Relaxed structures from a DFT study of Cr on Al's site in GaAl7N8 (Cm)

They can include metastable forms and reference structures, such as a clean host or a free molecule. Learned potentials proposed many of the starting structures, and made any amorphous part.

A periodic cell (Al55CrGa8N64, charge -1, atomic moments summing to 3.2 μB), relaxed in r2SCAN:
128
Lattice="-10.0192 -6.2314 0.0014 10.0192 -6.2314 -0.0014 -0.0004 -6.2314 10.7936" pbc="T T T"
Ga -0.005 -12.453 0.005
Ga 5.01 -9.34 0
Al -5.005 -6.234 0.003
Ga -0.003 -6.227 0.002
N 3.103 -6.231 0
Al 5.009 -6.232 0
N -1.904 -3.119 0.004
Al 0.006 -3.113 0.003
Ga 5.001 -3.113 -0.001
N 0.659 -10.854 0.765
Al -2.511 -10.905 0.905
Al 2.505 -10.903 0.883
Al -7.516 -7.783 0.911
N -4.393 -7.756 0.926
Al -2.499 -7.795 0.91
N 0.613 -7.81 0.918
Al 2.505 -7.787 0.908
N 5.629 -7.753 0.924
Al 7.522 -7.788 0.908
N -4.403 -4.705 0.928
Al -2.51 -4.67 0.91
Al 2.509 -4.676 0.908
N 5.606 -4.705 0.91
N 0.612 -4.638 0.924
N 0.613 -1.595 0.923
Cr -0.003 -10.957 2.697
Al -4.991 -10.91 2.705
N -2.024 -10.912 2.699
N 3.08 -10.916 2.702
Al 4.988 -10.91 2.704
N -6.897 -7.794 2.699
Al -5.007 -7.791 2.704
N -1.905 -7.79 2.702
Al 0.004 -7.785 2.707
N 3.125 -7.779 2.693
Al 5.012 -7.789 2.702
N 8.11 -7.805 2.703
Al 10.018 -7.795 2.709
N -1.905 -4.672 2.7
Al -0.004 -4.672 2.702
N 3.119 -4.679 2.699
Al -2.496 -12.468 3.601
Al 2.49 -12.488 3.614
Al -7.503 -9.351 3.595
Al -2.514 -9.353 3.595
N 5.594 -9.355 3.598
Al 7.5 -9.351 3.593
N -4.428 -9.34 3.606
Al 2.516 -9.329 3.609
N 0.677 -9.212 3.631
N -4.389 -6.229 3.563
Al -2.491 -6.234 3.596
N 0.588 -6.208 3.595
Al 2.492 -6.233 3.589
N 5.62 -6.245 3.572
N 0.622 -3.138 3.557
N 0.636 -12.614 3.699
Ga 0.001 -15.57 5.393
N -1.913 -12.467 5.41
Al 0.001 -12.469 5.412
N 3.071 -12.464 5.412
Ga 5.012 -12.463 5.403
N -6.921 -9.346 5.404
Al -5.013 -9.345 5.4
N -1.964 -9.349 5.401
Ga 0 -9.349 5.386
N 3.122 -9.349 5.413
Al 5.017 -9.349 5.404
N 8.059 -9.347 5.394
N -1.905 -6.233 5.398
Al 0.008 -6.234 5.397
N 3.041 -6.234 5.398
Ga 4.996 -6.235 5.399
Al -2.504 -14.017 6.306
N 0.609 -13.995 6.347
Al 2.498 -14.021 6.31
Al -7.521 -10.903 6.306
N -4.405 -10.873 6.323
Al -2.506 -10.909 6.301
N 0.617 -10.938 6.333
Al 2.507 -10.902 6.305
N 5.636 -10.873 6.324
Al 7.528 -10.909 6.306
N -4.393 -7.824 6.323
Al -2.498 -7.791 6.304
Al 2.495 -7.797 6.307
N 5.623 -7.823 6.324
N 0.608 -7.75 6.338
N 0.608 -4.703 6.32
N -1.904 -14.015 8.102
Al -0.004 -14.017 8.103
N 3.115 -14.021 8.102
Al -10.014 -10.906 8.105
N -6.913 -10.901 8.103
Al -5.013 -10.903 8.101
N -1.899 -10.908 8.1
Al 0.003 -10.904 8.099
N 3.114 -10.901 8.102
Al 5.013 -10.903 8.098
N 8.12 -10.909 8.101
Al -5.007 -7.792 8.099
N -1.902 -7.789 8.101
Al -0.001 -7.785 8.099
N 3.113 -7.796 8.101
Al 5.01 -7.791 8.099
N 0.621 -6.241 8.944
Al -2.49 -15.578 8.996
N 0.588 -15.563 8.977
Al 2.488 -15.574 8.992
Al -7.509 -12.466 8.997
N -4.418 -12.461 8.996
Al -2.515 -12.461 8.99
N 0.62 -12.459 8.96
Al 2.517 -12.461 8.994
N 5.6 -12.464 8.992
Al 7.507 -12.465 8.991
N -4.383 -9.349 8.958
Al -2.488 -9.348 8.995
N 0.587 -9.346 8.996
Al 2.492 -9.347 8.991
N 5.632 -9.346 8.957
N -1.913 -15.575 10.792
Al 0 -15.569 10.782
N 3.07 -15.566 10.786
N -6.902 -12.471 10.793
N -1.962 -12.459 10.792
N 8.054 -12.467 10.785
N 3.048 -9.345 10.791

A periodic cell (Al55CrGa8N64, charge -2, atomic moments summing to 3.7 μB), relaxed in r2SCAN:
128
Lattice="-10.0192 -6.2314 0.0014 10.0192 -6.2314 -0.0014 -0.0004 -6.2314 10.7936" pbc="T T T"
Ga -0.003 -12.443 0.033
Al 0.002 -9.362 0.018
Ga 5.016 -9.342 0
Al -4.995 -6.235 0.004
Ga 0.003 -6.233 0.003
N -1.899 -3.116 0.001
Al 0.011 -3.114 0.005
N 0.701 -10.868 0.751
Al -2.533 -10.902 0.902
Al 2.513 -10.91 0.905
Al -7.51 -7.78 0.908
N -4.386 -7.759 0.922
Al -2.494 -7.802 0.913
N 0.618 -7.814 0.917
Al 2.508 -7.794 0.907
N 5.633 -7.753 0.92
Al 7.527 -7.783 0.911
N -4.381 -4.705 0.921
Al -2.491 -4.671 0.908
Al 2.526 -4.678 0.914
N 5.578 -4.705 0.881
N 0.625 -4.642 0.918
N 0.621 -1.602 0.918
Al 0.009 -14.005 2.708
Al -4.945 -10.908 2.703
N -2.226 -10.895 2.698
Cr -0.133 -10.932 2.729
N 3.142 -10.911 2.701
N -6.887 -7.789 2.687
Al -5.006 -7.781 2.702
N -1.903 -7.785 2.704
Al 0.008 -7.81 2.708
N 3.132 -7.785 2.686
Al 5.014 -7.794 2.7
N 8.114 -7.804 2.703
Al -4.996 -4.677 2.704
N -1.896 -4.671 2.701
Al 0.007 -4.673 2.697
N 3.135 -4.679 2.703
N 0.631 -3.139 3.548
Al -2.507 -12.462 3.598
Al 2.499 -12.469 3.596
N 5.612 -9.353 3.6
Al -7.49 -9.344 3.589
N -4.456 -9.316 3.622
Al -2.54 -9.342 3.598
Al 2.528 -9.347 3.6
Al 7.514 -9.347 3.593
N 0.716 -9.19 3.647
N 5.6 -6.263 3.584
N -4.37 -6.228 3.564
Al -2.477 -6.233 3.598
N 0.595 -6.212 3.587
Al 2.502 -6.237 3.584
N 0.69 -12.646 3.703
N -1.918 -12.468 5.41
Al 0.003 -12.453 5.376
N 3.083 -12.459 5.409
Ga -0.004 -9.369 5.363
N 3.136 -9.352 5.414
Ga -10.006 -9.333 5.385
N -6.926 -9.345 5.408
Al -5.021 -9.34 5.406
N -1.971 -9.343 5.404
Al 5.027 -9.35 5.402
N 8.07 -9.347 5.396
Ga -5.001 -6.228 5.401
N -1.894 -6.232 5.402
Al 0.02 -6.243 5.391
N 3.035 -6.235 5.401
Ga 4.988 -6.238 5.403
Al -2.501 -14.017 6.303
N 0.604 -13.986 6.345
Al 2.492 -14.013 6.299
Al -7.525 -10.902 6.308
N -4.408 -10.872 6.324
Al -2.507 -10.908 6.294
N 0.624 -10.94 6.336
Al 2.512 -10.903 6.3
N 5.643 -10.872 6.326
Al 7.534 -10.908 6.303
N -4.393 -7.821 6.329
Al -2.499 -7.788 6.303
N 0.603 -7.761 6.339
Al 2.489 -7.804 6.298
N 5.624 -7.823 6.327
N 0.605 -4.705 6.32
N -1.907 -14.017 8.1
Al -0.005 -14.015 8.103
N 3.107 -14.029 8.097
Al 5.005 -14.023 8.096
Al -10.008 -10.909 8.11
N -6.913 -10.902 8.104
Al -5.014 -10.903 8.101
N -1.902 -10.91 8.097
Al 0 -10.907 8.093
N 3.114 -10.902 8.102
Al 5.014 -10.904 8.097
N 8.125 -10.91 8.098
N -1.904 -7.786 8.099
Al -0.001 -7.79 8.1
N 3.107 -7.792 8.096
Al 5.004 -7.791 8.096
N 5.632 -9.344 8.949
N 0.617 -6.248 8.949
Al -2.489 -15.58 8.994
N 0.584 -15.562 8.982
Al 2.483 -15.58 9.001
Al -7.514 -12.464 9.005
N -4.415 -12.463 8.992
Al -2.512 -12.463 8.99
N 0.623 -12.458 8.959
Al 2.518 -12.466 8.991
N 5.599 -12.467 8.986
Al 7.506 -12.463 8.99
N 0.59 -9.354 8.996
N -4.38 -9.347 8.953
Al -2.485 -9.347 8.993
Al 2.493 -9.346 8.987
N -1.914 -15.578 10.785
N 3.08 -15.57 10.787
N -6.886 -12.474 10.791
N -1.956 -12.465 10.791
N 3.098 -12.469 10.789
Al 5.002 -12.468 10.786
N 8.05 -12.464 10.781
N 3.042 -9.345 10.785
Ga 4.993 -9.34 10.783

A periodic cell (Al55CrGa8N64, atomic moments summing to 2.6 μB), relaxed in r2SCAN:
128
Lattice="-10.0192 -6.2314 0.0014 10.0192 -6.2314 -0.0014 -0.0004 -6.2314 10.7936" pbc="T T T"
N -1.906 -9.342 0.003
N -6.912 -6.234 0.004
Al -5.007 -6.233 0.002
N 3.111 -6.229 0.001
Al 5.018 -6.229 0.002
N 8.066 -6.232 -0.001
N -1.904 -3.118 0.003
Al 0.003 -3.116 0
Ga 5.007 -3.117 0.001
Ga -0.002 -0.002 0.001
Al -2.491 -10.899 0.908
Al 2.52 -10.903 0.893
N 0.631 -10.845 0.865
Al -7.511 -7.789 0.91
N -4.397 -7.756 0.924
Al -2.506 -7.79 0.906
N 0.616 -7.806 0.917
Al 2.51 -7.781 0.905
N 5.63 -7.755 0.923
Al 7.521 -7.793 0.907
N -4.407 -4.705 0.929
Al -2.51 -4.67 0.908
Al 2.509 -4.677 0.906
N 5.632 -4.705 0.923
N 0.614 -4.638 0.923
N 0.613 -1.592 0.929
Al -4.998 -10.91 2.704
N -1.907 -10.909 2.708
Cr 0.071 -10.922 2.726
N 3.075 -10.918 2.707
Al 4.995 -10.912 2.704
N -6.901 -7.799 2.7
Al -5.004 -7.794 2.702
N -1.904 -7.788 2.698
Al -0.006 -7.765 2.688
N 3.123 -7.78 2.695
Al 5.019 -7.786 2.7
N 8.116 -7.808 2.702
N -1.906 -4.675 2.7
Al -0.005 -4.678 2.699
N 3.121 -4.682 2.698
Al -0.005 -1.6 2.709
Al -2.479 -12.476 3.604
Al 2.501 -12.496 3.609
Al -7.498 -9.359 3.597
N 5.591 -9.354 3.597
Al 7.499 -9.356 3.594
N -4.411 -9.349 3.599
Al -2.505 -9.345 3.593
N 0.645 -9.264 3.572
Al 2.535 -9.329 3.599
N -4.394 -6.232 3.563
Al -2.496 -6.232 3.598
N 0.591 -6.22 3.595
Al 2.495 -6.231 3.59
N 5.643 -6.236 3.563
N 0.627 -3.145 3.563
N 0.608 -12.581 3.659
N -1.906 -12.471 5.408
Al -0.002 -12.491 5.424
N 3.057 -12.469 5.404
N -6.912 -9.35 5.4
Al 5.013 -9.35 5.401
N 8.058 -9.352 5.394
Al -5.004 -9.349 5.398
N -1.954 -9.35 5.395
Ga -0.004 -9.345 5.4
N 3.107 -9.348 5.401
Ga -5.012 -6.236 5.404
N -1.906 -6.234 5.398
Al 0.004 -6.232 5.394
N 3.051 -6.234 5.393
Ga 5.007 -6.233 5.395
Ga -0.002 -3.121 5.397
Al -2.506 -14.024 6.308
N 0.615 -14.006 6.343
Al 2.506 -14.031 6.311
Al -7.513 -10.905 6.306
N -4.396 -10.875 6.322
Al -2.503 -10.911 6.302
N 0.613 -10.943 6.314
Al 2.508 -10.906 6.302
N 5.625 -10.874 6.322
Al 7.519 -10.912 6.306
N -4.392 -7.825 6.322
Al -2.5 -7.789 6.305
N 0.614 -7.755 6.324
Al 2.507 -7.793 6.304
N 5.621 -7.825 6.321
N 0.613 -4.711 6.324
Al 0.003 -17.137 8.103
N -1.902 -14.018 8.102
Al -0.002 -14.021 8.107
N 3.116 -14.025 8.102
N -6.909 -10.901 8.101
Al -5.008 -10.903 8.1
N -1.897 -10.909 8.096
Al 0.003 -10.907 8.095
N 3.112 -10.901 8.095
Al 5.012 -10.904 8.099
N 8.121 -10.909 8.101
Al -5.005 -7.793 8.101
N -1.897 -7.786 8.099
Al 0.003 -7.787 8.1
N 3.111 -7.795 8.098
Al 5.01 -7.792 8.099
Al -2.491 -15.579 8.997
N 0.591 -15.574 8.993
Al 2.495 -15.576 8.991
Al -7.497 -12.465 8.995
N -4.419 -12.463 8.996
Al -2.515 -12.462 8.989
N 0.626 -12.46 8.955
Al 2.523 -12.462 8.994
N 5.603 -12.463 8.994
Al 7.508 -12.464 8.991
N -4.381 -9.349 8.959
Al -2.486 -9.348 8.993
N 0.591 -9.348 8.994
Al 2.496 -9.349 8.99
N 5.633 -9.348 8.958
N 0.626 -6.233 8.96
Al -0.003 -15.556 10.789
N 3.061 -15.572 10.791
Ga 5.01 -15.572 10.791
N -1.962 -12.46 10.791
Ga -0.006 -12.453 10.787
N 3.052 -9.348 10.791

A periodic cell (Al55CrGa8N64, charge +2, atomic moments summing to 0.9 μB), relaxed in r2SCAN:
128
Lattice="-10.0192 -6.2314 0.0014 10.0192 -6.2314 -0.0014 -0.0004 -6.2314 10.7936" pbc="T T T"
N 3.045 -9.352 0.003
N -1.9 -9.344 0.005
N -6.912 -6.233 0.007
N -1.955 -6.231 0
N 3.113 -6.232 0.005
Al 5.017 -6.231 0.001
N -1.896 -3.115 0.005
N 3.06 -3.121 -0.001
Al -2.498 -10.905 0.857
Al 2.575 -10.914 0.91
Al -7.496 -7.795 0.903
N -4.399 -7.759 0.926
Al -2.512 -7.785 0.902
N 0.618 -7.819 0.925
Al 2.514 -7.782 0.904
N 5.623 -7.757 0.924
Al 7.51 -7.802 0.901
N -4.398 -4.706 0.922
Al -2.501 -4.67 0.904
Al 2.509 -4.679 0.905
N 5.648 -4.707 0.933
N 0.615 -4.641 0.93
N 0.625 -1.59 0.921
N 0.603 -10.855 0.991
N -1.794 -10.902 2.699
Cr 0.034 -10.908 2.7
N 3.127 -10.914 2.702
N -6.91 -7.787 2.704
Al -4.999 -7.793 2.702
N -1.898 -7.794 2.7
Al -0.018 -7.756 2.675
N 3.11 -7.789 2.704
Al 5.019 -7.784 2.7
N 8.128 -7.795 2.698
Al -4.976 -4.676 2.702
N -1.897 -4.67 2.7
Al 0.003 -4.673 2.705
N 3.115 -4.679 2.701
Al 5.008 -4.676 2.7
Al -0.009 -1.599 2.672
N 0.623 -9.404 3.513
Al -2.487 -12.508 3.623
Al 2.566 -12.464 3.594
N 0.563 -12.411 3.573
Al -7.493 -9.353 3.603
N -4.396 -9.357 3.595
Al 2.59 -9.354 3.599
Al 7.506 -9.357 3.598
Al -2.51 -9.309 3.62
N 5.601 -9.342 3.598
N -4.385 -6.237 3.563
Al -2.49 -6.224 3.602
N 0.594 -6.243 3.599
Al 2.501 -6.23 3.597
N 5.658 -6.222 3.556
N 0.628 -3.108 3.564
Ga -5.011 -12.458 5.401
N -1.896 -12.461 5.402
N 3.045 -12.463 5.393
N 3.107 -9.35 5.397
Ga 10.01 -9.352 5.4
N -6.909 -9.347 5.398
Al -5.006 -9.349 5.402
N -1.948 -9.347 5.399
Al 5.023 -9.346 5.404
N 8.059 -9.347 5.394
Ga -5.005 -6.233 5.404
N -1.904 -6.233 5.399
Al -0.001 -6.225 5.399
N 3.057 -6.232 5.393
Al -0.008 -12.456 5.451
Ga -0.018 -9.351 5.453
Al -2.503 -14.025 6.313
N 0.619 -13.988 6.312
Al 2.516 -14.028 6.307
Al -7.505 -10.902 6.306
N -4.391 -10.871 6.32
Al -2.508 -10.908 6.315
N 0.622 -10.933 6.323
Al 2.52 -10.902 6.312
N 5.624 -10.874 6.32
Al 7.518 -10.909 6.305
N -4.393 -7.824 6.32
Al -2.503 -7.777 6.313
N 0.623 -7.758 6.306
Al 2.523 -7.79 6.304
N 5.627 -7.818 6.318
N 0.619 -4.707 6.321
Al 0 -17.135 8.095
Al -5.002 -14.022 8.101
N -1.89 -14.015 8.099
Al 0.007 -14.021 8.099
N 3.115 -14.025 8.099
N -6.903 -10.901 8.099
Al -5.003 -10.903 8.1
N -1.889 -10.908 8.098
Al 0.008 -10.906 8.114
N 3.118 -10.903 8.098
Al 5.017 -10.904 8.101
N 8.123 -10.909 8.098
Al -5.004 -7.792 8.102
N -1.887 -7.787 8.099
Al 0.009 -7.786 8.098
N 3.116 -7.794 8.097
Al -2.488 -15.577 8.984
N 0.597 -15.585 9.003
Al 2.504 -15.58 8.986
Al -7.48 -12.462 8.991
N -4.414 -12.463 8.994
Al -2.511 -12.462 8.99
N 0.631 -12.467 8.956
Al 2.529 -12.463 8.994
N 5.608 -12.463 8.998
Al 7.507 -12.465 8.977
N -4.381 -9.347 8.958
Al -2.485 -9.348 8.995
N 0.597 -9.342 8.993
Al 2.504 -9.349 8.989
N 5.64 -9.348 8.958
N 0.637 -6.221 8.966
Al -0.015 -15.532 10.775
Al -4.995 -12.465 10.79
Ga -0.003 -12.451 10.785
N 8.075 -12.468 10.791
Al 0.009 -9.358 10.788
Ga -5.005 -9.347 10.787
Ga 5.011 -9.349 10.789
Ga -0.015 -6.286 10.766

A periodic cell (Al27CrGa4N32, charge +3), relaxed in HSE06:
64
Lattice="-5.0094 -6.2314 -5.3961 5.0094 -6.2314 5.3961 -5.0098 -6.2314 5.3975" pbc="T T T"
Al -5.035 -7.845 -2.74
N -4.458 -6.115 -1.872
Al -7.525 -9.366 -1.8
N -4.388 -9.329 -1.827
Al -2.49 -9.345 -1.812
Al -2.424 -6.22 -1.813
Al -2.401 -3.127 -1.805
N -6.922 -12.455 0.01
N -6.983 -9.358 0.008
Ga -5.019 -9.344 -0.001
N -1.899 -9.34 0.003
Al -0.023 -9.279 -0.022
N -1.966 -6.231 -0.014
N -1.911 -3.116 -0.007
Ga -0.04 -0.085 -0.04
Al -2.51 -10.897 0.818
Al -7.426 -10.911 0.92
N -4.376 -10.933 0.921
N -4.407 -7.752 0.905
Al -2.517 -7.784 0.896
N 0.614 -7.812 0.919
Al -2.494 -4.672 0.91
N 0.603 -4.647 0.922
N 0.617 -1.591 0.915
N 0.561 -10.878 1.064
N -6.911 -14.008 2.705
Al -4.999 -14.02 2.7
N -1.899 -14.031 2.696
N -6.876 -10.907 2.702
Al -4.974 -10.907 2.696
N -1.737 -10.897 2.696
Cr 0.004 -10.901 2.698
Al -5.002 -7.784 2.694
N -1.902 -7.785 2.695
Al -0.029 -7.736 2.657
N -1.895 -4.668 2.699
Al 0.002 -4.669 2.705
N 0.571 -9.467 3.489
N -4.422 -15.583 3.61
N -4.358 -12.458 3.553
Al -2.491 -12.536 3.637
N -4.396 -9.349 3.587
Al -2.521 -9.271 3.63
N -4.387 -6.223 3.575
Al -2.487 -6.21 3.598
N 0.589 -6.249 3.6
Al 2.492 -6.232 3.581
N -1.899 -12.463 5.404
Ga -5.013 -12.446 5.389
Al -5.002 -9.365 5.394
N -1.955 -9.347 5.397
Al 0.006 -6.235 5.396
N 3.057 -6.235 5.396
Al -0.022 -12.444 5.463
Ga -0.041 -9.363 5.48
Al -2.503 -14.026 6.309
Al -2.521 -10.909 6.312
N 0.617 -10.931 6.325
Al -2.5 -7.777 6.309
N 0.607 -7.772 6.301
Al 2.497 -7.801 6.294
N -1.907 -14.026 8.103
N -1.907 -10.909 8.098
Al -0.01 -10.905 8.114

A periodic cell (Al27CrGa4N32, charge +2, net moment 1 μB), relaxed in HSE06:
64
Lattice="-5.0094 -6.2314 -5.3961 5.0094 -6.2314 5.3961 -5.0098 -6.2314 5.3975" pbc="T T T"
Al -5.026 -7.825 -2.728
N -4.386 -9.331 -1.831
Al -2.488 -9.342 -1.804
N -4.462 -6.16 -1.84
Al -2.455 -6.224 -1.808
Al -2.429 -3.117 -1.802
N -6.917 -12.454 0.009
Al -5.004 -12.459 0
N -6.975 -9.349 0.006
Ga -5.014 -9.341 0.001
N -1.903 -9.339 0.005
Al -0.017 -9.295 -0.012
N -1.965 -6.225 -0.011
N -1.905 -3.112 -0.005
Ga -0.025 -0.048 -0.022
Al -7.454 -10.907 0.913
N -4.38 -10.931 0.923
Al -2.5 -10.898 0.854
Al -2.508 -7.783 0.9
N 0.614 -7.807 0.918
N -4.4 -7.749 0.911
Al -2.492 -4.664 0.912
N 0.609 -4.64 0.922
N 0.619 -1.584 0.915
N 0.594 -10.854 1.011
N -6.912 -14.006 2.705
Al -5 -14.017 2.7
N -1.899 -14.023 2.697
N -6.896 -10.906 2.704
Al -4.991 -10.901 2.698
N -1.79 -10.896 2.699
Cr 0.018 -10.901 2.702
Al -5.001 -7.782 2.698
N -1.904 -7.785 2.698
Al -0.022 -7.749 2.669
N -1.895 -4.665 2.702
Al 0.003 -4.668 2.705
N 0.604 -9.409 3.5
N -4.418 -15.577 3.608
Al -2.512 -15.585 3.595
N -4.366 -12.453 3.552
Al -2.487 -12.506 3.622
N -4.399 -9.346 3.59
Al -2.511 -9.3 3.619
N -4.385 -6.218 3.575
Al -2.484 -6.215 3.599
N 0.594 -6.24 3.6
Al 2.497 -6.228 3.585
N -1.901 -12.456 5.401
Ga -5.012 -12.446 5.391
Al -0.014 -12.446 5.447
Al -5.001 -9.354 5.395
Ga -0.025 -9.354 5.449
N -1.95 -9.345 5.398
N 3.06 -6.23 5.396
Al -2.5 -14.016 6.307
Al -2.511 -10.906 6.312
N 0.619 -10.927 6.321
Al -2.496 -7.777 6.304
N 0.612 -7.764 6.303
Al 2.505 -7.796 6.295
N -1.901 -14.019 8.102
N -1.902 -10.904 8.1
Al -0.004 -10.898 8.108

A periodic cell (Al27CrGa4N32, charge +1, net moment 2 μB), relaxed in HSE06:
64
Lattice="-5.0094 -6.2314 -5.3961 5.0094 -6.2314 5.3961 -5.0098 -6.2314 5.3975" pbc="T T T"
Al -5.019 -7.814 -2.712
N -4.385 -9.343 -1.834
Al -2.487 -9.347 -1.805
N -4.421 -6.217 -1.811
Al -2.479 -6.235 -1.803
Al -2.455 -3.115 -1.801
N -6.914 -12.46 0.006
N -6.969 -9.349 0.001
Ga -5.014 -9.347 -0.002
N -1.903 -9.344 0.001
N -1.956 -6.23 -0.004
N -1.903 -3.115 -0.001
Ga -0.019 -0.027 -0.015
Al -7.482 -10.908 0.905
N -4.39 -10.934 0.922
Al -2.501 -10.901 0.88
N 0.603 -10.876 0.941
N -4.399 -7.759 0.916
Al -2.505 -7.789 0.902
N 0.612 -7.814 0.917
Al -2.499 -4.67 0.907
N 0.61 -4.645 0.92
N 0.612 -1.588 0.917
N -6.906 -14.015 2.701
Al -5.001 -14.019 2.7
N -1.9 -14.029 2.699
N -6.909 -10.91 2.701
Al -5 -10.908 2.699
N -1.858 -10.899 2.7
Cr 0.029 -10.901 2.703
Al -5.003 -7.786 2.699
N -1.901 -7.789 2.699
Al -0.011 -7.768 2.682
N -1.897 -4.67 2.701
Al 0.003 -4.671 2.701
N -4.419 -15.581 3.601
Al -2.513 -15.585 3.593
N -4.375 -12.46 3.556
Al -2.484 -12.484 3.607
N 0.616 -9.362 3.55
N -4.41 -9.349 3.592
Al -2.512 -9.324 3.603
N -4.386 -6.228 3.566
Al -2.487 -6.225 3.597
N 0.592 -6.237 3.597
Al 2.496 -6.231 3.587
Al -5.017 -15.552 5.389
Ga -5.011 -12.456 5.391
N -1.902 -12.464 5.402
Al -0.006 -12.459 5.425
Al -5.001 -9.353 5.397
Ga -0.019 -9.352 5.424
N -1.957 -9.348 5.397
Al 0.007 -6.232 5.398
N 3.052 -6.234 5.393
Al -2.502 -14.02 6.304
Al -2.508 -10.91 6.306
N 0.613 -10.933 6.319
Al -2.502 -7.784 6.303
N 0.611 -7.764 6.31
Al 2.504 -7.796 6.299
N -1.899 -14.019 8.099
N -1.9 -10.908 8.098
Al 0 -10.906 8.102

A periodic cell (Al27CrGa4N32, net moment 3 μB), relaxed in HSE06:
64
Lattice="-5.0094 -6.2314 -5.3961 5.0094 -6.2314 5.3961 -5.0098 -6.2314 5.3975" pbc="T T T"
Al -5.015 -7.818 -2.688
N -4.386 -9.368 -1.841
Al -2.49 -9.348 -1.806
Al -2.512 -6.257 -1.788
Al -2.472 -3.099 -1.797
N -4.408 -6.331 -1.729
N -6.954 -9.338 -0.006
Ga -5.004 -9.343 -0.002
N -1.91 -9.341 -0.005
Al -5.016 -6.251 0.032
N -1.951 -6.229 0.006
Ga -0.001 -6.223 0
N -1.899 -3.114 0.005
N 0.634 -10.838 0.848
Al -7.495 -10.901 0.884
N -4.397 -10.936 0.92
Al -2.497 -10.895 0.904
N -4.391 -7.77 0.943
Al -2.5 -7.793 0.908
N 0.617 -7.811 0.912
Al -2.499 -4.668 0.906
N 0.617 -4.637 0.92
N 0.613 -1.579 0.924
N -6.906 -14.02 2.698
Al -5.006 -14.019 2.688
N -1.905 -14.029 2.7
N -6.94 -10.916 2.704
Al -5.014 -10.905 2.699
N -1.914 -10.916 2.705
Cr 0.054 -10.923 2.706
Al -5.003 -7.793 2.71
N -1.901 -7.792 2.703
Al -0.003 -7.776 2.686
N -1.903 -4.669 2.702
Al -0.002 -4.679 2.697
N -4.419 -15.567 3.582
Al -2.518 -15.578 3.592
N -4.397 -12.464 3.557
Al -2.493 -12.473 3.603
N -4.417 -9.351 3.604
Al -2.507 -9.35 3.589
N 0.645 -9.287 3.564
N -4.386 -6.23 3.557
Al -2.488 -6.231 3.594
N 0.593 -6.226 3.591
Al 2.496 -6.229 3.588
Al -5.015 -15.555 5.38
N -1.911 -12.462 5.405
Al -5.003 -9.343 5.404
N -1.956 -9.344 5.394
Ga -0.005 -9.346 5.393
N -1.9 -6.232 5.394
Al 0.007 -6.23 5.39
N 3.052 -6.228 5.393
Ga 5.002 -6.223 5.389
Al -2.498 -14.016 6.304
Al -2.497 -10.905 6.304
N 0.614 -10.937 6.314
Al -2.499 -7.782 6.301
N 0.616 -7.755 6.309
Al 2.51 -7.791 6.3
N -1.891 -14.011 8.098
N -1.896 -10.908 8.099
Al 0.004 -10.901 8.097

A periodic cell (Al27CrGa4N32, charge -1, net moment 4 μB), relaxed in HSE06:
64
Lattice="-5.0094 -6.2314 -5.3961 5.0094 -6.2314 5.3961 -5.0098 -6.2314 5.3975" pbc="T T T"
Al -5.006 -7.79 -2.686
N -4.387 -9.369 -1.851
Al -2.494 -9.346 -1.809
Al -2.51 -6.251 -1.783
Al -2.479 -3.095 -1.786
N -4.368 -6.378 -1.695
N -6.949 -9.333 -0.01
Ga -5.004 -9.336 -0.014
N -1.914 -9.343 -0.009
Al -5.004 -6.246 0.02
N -1.942 -6.229 0.02
Ga 0 -6.23 0.01
N -1.887 -3.116 0.021
Al 0.009 -3.11 0.012
N 0.667 -10.86 0.747
Al -7.501 -10.904 0.881
N -4.416 -10.934 0.903
Al -2.513 -10.903 0.903
N -4.388 -7.775 0.946
Al -2.5 -7.797 0.912
N 0.618 -7.82 0.918
Al -2.501 -4.667 0.911
N 0.624 -4.639 0.92
N 0.619 -1.582 0.922
N -6.903 -14.022 2.697
Al -5.011 -14.013 2.696
N -1.903 -14.027 2.704
Cr 0.005 -10.952 2.687
N -6.926 -10.911 2.704
Al -5 -10.905 2.698
N -2.022 -10.913 2.694
Al -5.005 -7.798 2.706
N -1.897 -7.796 2.705
Al 0.011 -7.789 2.708
N -1.906 -4.671 2.708
Al -0.005 -4.672 2.693
N -4.386 -6.244 3.538
N -4.42 -15.561 3.574
Al -2.52 -15.574 3.592
N -4.408 -12.468 3.572
Al -2.5 -12.462 3.593
Al -2.514 -9.358 3.589
N -4.428 -9.345 3.613
N 0.691 -9.205 3.642
Al -2.493 -6.239 3.595
N 0.591 -6.207 3.583
Al 2.492 -6.233 3.582
Al -5.009 -15.573 5.379
N -1.909 -12.463 5.402
N -1.955 -9.344 5.396
Ga 0.006 -9.338 5.394
N -1.894 -6.24 5.39
Al 0.007 -6.234 5.384
N 3.043 -6.233 5.383
Al -2.498 -14.016 6.301
Al -2.491 -10.906 6.299
N 0.616 -10.936 6.324
Al -2.497 -7.783 6.302
Al 2.508 -7.789 6.304
N 0.618 -7.736 6.333
N -1.886 -14.008 8.089
N -1.895 -10.907 8.097
Al 0.007 -10.904 8.102
Ga -0.008 -12.454 10.784
